Relaxed surfaces of LuGaB2O6 (R-3)

Miller indices refer to the conventional cell with roughly a = 4.8 Å, c = 15.4 Å. A slab's termination, or an adsorbate's site, needn't be the most stable one. Unless it was free, the lattice is the bulk crystal's, which may come from another functional.

A (10-14) slab with NH3 added as an adsorbate (B12Ga6H3Lu6NO36), relaxed in r2SCAN with the first 36 atoms held:
64
Lattice="4.7276 7.4646 0 -4.7276 7.4646 0 0 0 22.6611" pbc="T T F"
O -0.534 6.841 6.53
O 4.194 6.841 6.53
O 0.991 3.231 6.598
O 0.991 10.695 6.598
B 0.05 0.415 7.148
B 0.05 7.879 7.148
O -1.254 3.901 7.204
O -3.273 7.991 7.178
O 1.454 7.991 7.178
O -1.254 11.366 7.204
Lu -2.308 5.894 7.274
Lu 2.42 5.894 7.274
B 0.129 3.947 7.36
Ga -2.359 9.727 7.449
Ga 2.369 9.727 7.449
B 0.129 11.411 7.36
O -0.697 1.324 7.93
O -0.697 8.788 7.93
O 0.656 4.863 8.278
O 0.656 12.328 8.278
O -1.618 6.161 9.302
O 3.11 6.161 9.302
O -2.929 9.957 9.272
O 1.799 9.957 9.272
O -3.761 6.933 10.032
O 0.967 6.933 10.032
Lu 0 1.476 10.081
O -0.967 3.484 10.129
Ga 0 5.209 10.081
B -2.393 6.969 10.096
B 2.335 6.969 10.096
Lu 0 8.941 10.081
B -2.335 10.913 10.065
O -0.967 10.949 10.129
B 2.393 10.913 10.065
Ga 0 12.673 10.081
O 1.612 4.263 10.839
O -1.795 7.921 10.893
O 2.936 7.92 10.885
O 1.618 11.723 10.859
O -0.637 5.566 11.899
O -0.645 13.007 11.92
O 0.727 1.649 12.229
O 0.707 9.092 12.212
Ga -2.351 8.164 12.713
Ga 2.368 8.157 12.696
B -0.114 6.49 12.814
B -0.112 13.946 12.804
O -1.453 2.421 12.934
Lu -2.393 4.515 12.868
Lu 2.271 4.513 12.945
B -0.054 2.53 13.008
O -3.453 6.512 12.97
O 1.267 6.54 12.975
O -1.415 9.896 13.008
B -0.011 9.981 13.035
O -0.976 7.204 13.579
O 3.786 7.255 13.551
O 0.489 3.56 13.674
O 0.632 10.958 13.709
H -0.666 11.738 15.082
N -1.552 12.244 15.153
H 3.385 5.756 15.336
H 2.639 4.4 15.923

A (10-14) slab with NH3 added as an adsorbate (B12Ga6H3Lu6NO36), relaxed in r2SCAN with the first 36 atoms held:
64
Lattice="4.7276 7.4646 0 -4.7276 7.4646 0 0 0 22.6611" pbc="T T F"
O -0.534 6.841 6.53
O 4.194 6.841 6.53
O 0.991 3.231 6.598
O 0.991 10.695 6.598
B 0.05 0.415 7.148
B 0.05 7.879 7.148
O -1.254 3.901 7.204
O -3.273 7.991 7.178
O 1.454 7.991 7.178
O -1.254 11.366 7.204
Lu -2.308 5.894 7.274
Lu 2.42 5.894 7.274
B 0.129 3.947 7.36
Ga -2.359 9.727 7.449
Ga 2.369 9.727 7.449
B 0.129 11.411 7.36
O -0.697 1.324 7.93
O -0.697 8.788 7.93
O 0.656 4.863 8.278
O 0.656 12.328 8.278
O -1.618 6.161 9.302
O 3.11 6.161 9.302
O -2.929 9.957 9.272
O 1.799 9.957 9.272
O -3.761 6.933 10.032
O 0.967 6.933 10.032
Lu 0 1.476 10.081
O -0.967 3.484 10.129
Ga 0 5.209 10.081
B -2.393 6.969 10.096
B 2.335 6.969 10.096
Lu 0 8.941 10.081
B -2.335 10.913 10.065
O -0.967 10.949 10.129
B 2.393 10.913 10.065
Ga 0 12.673 10.081
O 1.615 4.264 10.842
O -1.796 7.899 10.931
O 2.937 7.919 10.891
O 1.618 11.724 10.856
O -0.582 5.518 11.903
O -0.684 13.014 11.887
O 0.706 1.689 12.172
O 0.738 9.101 12.23
Ga 2.389 8.162 12.706
Lu 2.3 4.496 12.837
B -0.075 6.453 12.813
B -0.108 13.914 12.783
Lu -2.382 4.532 12.863
O -3.46 6.454 12.904
Ga -2.379 8.182 12.858
O -1.434 2.435 12.989
B -0.035 2.548 12.988
O 1.312 6.519 12.972
O -1.387 9.942 12.966
B 0.01 10.024 13.014
O -0.946 7.134 13.584
O 3.813 7.224 13.565
O 0.563 3.536 13.694
O 0.618 11.026 13.673
H -4.017 7.992 14.81
N -3.112 8.465 14.784
H -3.251 9.442 15.019
H -2.471 8.029 15.435

A (10-14) slab with NH3 added as an adsorbate (B12Ga6H3Lu6NO36), relaxed in HSE06+D4 with the first 36 atoms held:
64
Lattice="4.7276 7.4646 0 -4.7276 7.4646 0 0 0 22.6611" pbc="T T F"
O -0.534 6.841 6.53
O 4.194 6.841 6.53
O 0.991 3.231 6.598
O 0.991 10.695 6.598
B 0.05 0.415 7.148
B 0.05 7.879 7.148
O -1.254 3.901 7.204
O -3.273 7.991 7.178
O 1.454 7.991 7.178
O -1.254 11.366 7.204
Lu -2.308 5.894 7.274
Lu 2.42 5.894 7.274
B 0.129 3.947 7.36
Ga -2.359 9.727 7.449
Ga 2.369 9.727 7.449
B 0.129 11.411 7.36
O -0.697 1.324 7.93
O -0.697 8.788 7.93
O 0.656 4.863 8.278
O 0.656 12.328 8.278
O -1.618 6.161 9.302
O 3.11 6.161 9.302
O -2.929 9.957 9.272
O 1.799 9.957 9.272
O -3.761 6.933 10.032
O 0.967 6.933 10.032
Lu 0 1.476 10.081
O -0.967 3.484 10.129
Ga 0 5.209 10.081
B -2.393 6.969 10.096
B 2.335 6.969 10.096
Lu 0 8.941 10.081
B -2.335 10.913 10.065
O -0.967 10.949 10.129
B 2.393 10.913 10.065
Ga 0 12.673 10.081
O 1.614 4.261 10.833
O -1.797 7.919 10.887
O 2.934 7.92 10.877
O 1.62 11.721 10.853
O -0.628 5.562 11.899
O -0.639 13.007 11.914
O 0.737 1.648 12.227
O 0.717 9.095 12.209
Ga -2.348 8.166 12.701
Ga 2.372 8.159 12.684
B -0.11 6.492 12.802
B -0.107 13.946 12.79
O -1.44 2.421 12.914
Lu -2.387 4.51 12.862
Lu 2.268 4.509 12.938
B -0.046 2.524 13.001
O -3.453 6.51 12.961
O 1.266 6.546 12.965
O -1.404 9.899 12.984
B -0.006 9.981 13.022
O 3.79 7.256 13.53
O -0.975 7.207 13.559
O 0.496 3.544 13.674
O 0.635 10.951 13.702
H -0.613 11.779 15.012
N -1.493 12.291 15.116
H 3.447 5.811 15.238
H 2.737 4.483 15.926
